Relaxed structures: P-3m1 SnSe2(0001) on Pc Ag2ZnSiS4(010)

4 cells of SnSe2(0001) on 1 of Ag2ZnSiS4(010), with [1-100] along [100]; the film is strained by +2.5% and −3.6% in the plane and +1.1% along its normal. The learned potential PET-MAD placed the film on the substrate, for up to three pairs of terminations. DFT then relaxed up to 6 Å on each side of the interface, with the rest of the substrate held and the rest of the film rigid, and the same atoms of each slab alone.

The interface (12 Ag, 24 S, 32 Se, 6 Si, 16 Sn and 6 Zn atoms), relaxed in r2SCAN+rVV10:
96
Lattice="6.4021 0 0 -0.0649 7.8577 0 0 0 56" pbc="T T F"
S 3.693 6.219 6.858
S 4.041 1.838 7.182
Ag 5.93 5.83 7.737
S 1.083 0.064 7.785
Zn 6.156 1.883 7.922
Si 3.239 0.031 7.997
Ag 3.35 4.118 8.21
S 0.747 3.829 8.555
Ag -0.065 7.834 10.138
S 3.788 7.838 10.084
Si 0.008 3.986 10.561
S 4.279 4.074 10.63
Zn 3.191 5.993 11.336
Ag 3.086 1.981 11.395
S 0.851 5.757 11.385
S 0.596 2.172 11.53
S 3.778 6.128 13.607
Ag 6.261 5.905 13.741
S 4.054 1.79 13.764
Zn 6.378 2.027 13.78
S 1.091 0.139 14.532
Si 3.217 0.037 14.631
Ag 3.169 3.929 14.835
S 0.648 3.872 15.007
S 3.817 7.801 16.658
Ag 0 0 16.83
Si -0.017 3.966 17.034
S 4.26 4.068 17.133
Ag 3.092 1.976 17.924
S 0.821 5.719 17.901
Zn 3.145 5.955 17.885
S 0.61 2.199 18.058
Ag 6.214 5.952 20.247
S 3.738 6.115 20.16
S 4.042 1.81 20.309
Zn 6.376 2.047 20.303
S 1.074 0.155 21.033
Si 3.194 0.055 21.152
S 0.594 3.908 21.491
Ag 3.131 3.911 21.467
S 3.782 7.757 23.197
Ag 6.333 7.753 23.341
Si -0.022 3.851 23.549
S 4.222 3.923 23.79
Zn 2.915 5.754 23.809
Ag 2.905 1.885 24.466
S 0.76 5.63 24.45
S 0.45 2.089 24.559
Se 3.068 1.924 27.273
Se 6.204 3.92 27.326
Se 3.036 5.873 27.278
Se 6.19 7.818 27.298
Sn 5.215 1.932 28.878
Sn 1.973 3.914 28.865
Sn 5.174 5.863 28.902
Sn 1.945 7.816 28.862
Se 0.971 1.931 30.446
Se 4.106 3.886 30.46
Se 0.942 5.867 30.472
Se 4.092 7.83 30.456
Se 3.095 1.923 33.527
Se 6.279 3.887 33.527
Se 3.062 5.851 33.527
Se 6.247 7.816 33.527
Sn 5.229 1.923 35.114
Sn 2.012 3.887 35.114
Sn 5.196 5.851 35.114
Sn 1.979 7.816 35.114
Se 0.962 1.928 36.698
Se 4.147 3.893 36.698
Se 0.93 5.857 36.698
Se 4.114 7.821 36.698
Se 3.095 1.923 39.815
Se 6.279 3.887 39.815
Se 3.062 5.851 39.815
Se 6.247 7.816 39.815
Sn 5.229 1.923 41.401
Sn 2.012 3.887 41.401
Sn 5.196 5.851 41.401
Sn 1.979 7.816 41.401
Se 0.962 1.928 42.986
Se 4.147 3.893 42.986
Se 0.93 5.857 42.986
Se 4.114 7.821 42.986
Se 3.122 1.915 46.027
Se 6.306 3.879 46.027
Se 3.089 5.844 46.027
Se 6.274 7.808 46.027
Sn 5.259 1.915 47.611
Sn 2.042 3.88 47.611
Sn 5.226 5.844 47.611
Sn 2.009 7.808 47.611
Se 0.996 1.918 49.185
Se 4.181 3.883 49.185
Se 0.963 5.847 49.185
Se 4.148 7.811 49.185

The strained slab of P-3m1 SnSe2(0001) alone (32 Se and 16 Sn atoms), relaxed in r2SCAN+rVV10:
48
Lattice="6.4021 0 0 -0.0649 7.8577 0 0 0 35.84" pbc="T T F"
Se 3.021 1.923 6.992
Se 6.206 3.888 6.992
Se 2.989 5.852 6.992
Se 6.173 7.816 6.992
Sn 5.16 1.925 8.567
Sn 1.943 3.89 8.567
Sn 5.128 5.854 8.567
Sn 1.91 7.819 8.567
Se 0.893 1.925 10.151
Se 4.078 3.889 10.151
Se 0.861 5.853 10.151
Se 4.046 7.818 10.151
Se 3.057 1.914 13.191
Se 6.242 3.878 13.191
Se 3.024 5.843 13.191
Se 6.209 7.807 13.191
Sn 5.191 1.914 14.777
Sn 1.974 3.878 14.777
Sn 5.158 5.843 14.777
Sn 1.941 7.807 14.777
Se 0.924 1.92 16.362
Se 4.109 3.884 16.362
Se 0.892 5.848 16.362
Se 4.076 7.813 16.362
Se 3.057 1.914 19.478
Se 6.242 3.878 19.478
Se 3.024 5.843 19.478
Se 6.209 7.807 19.478
Sn 5.191 1.914 21.065
Sn 1.974 3.878 21.065
Sn 5.158 5.843 21.065
Sn 1.941 7.807 21.065
Se 0.924 1.92 22.649
Se 4.109 3.884 22.649
Se 0.892 5.848 22.649
Se 4.076 7.813 22.649
Se 3.084 1.906 25.691
Se 6.269 3.871 25.691
Se 3.051 5.835 25.691
Se 6.236 7.8 25.691
Sn 5.221 1.907 27.274
Sn 2.004 3.871 27.274
Sn 5.189 5.835 27.274
Sn 1.971 7.8 27.274
Se 0.958 1.909 28.849
Se 4.143 3.874 28.849
Se 0.925 5.838 28.849
Se 4.11 7.803 28.849
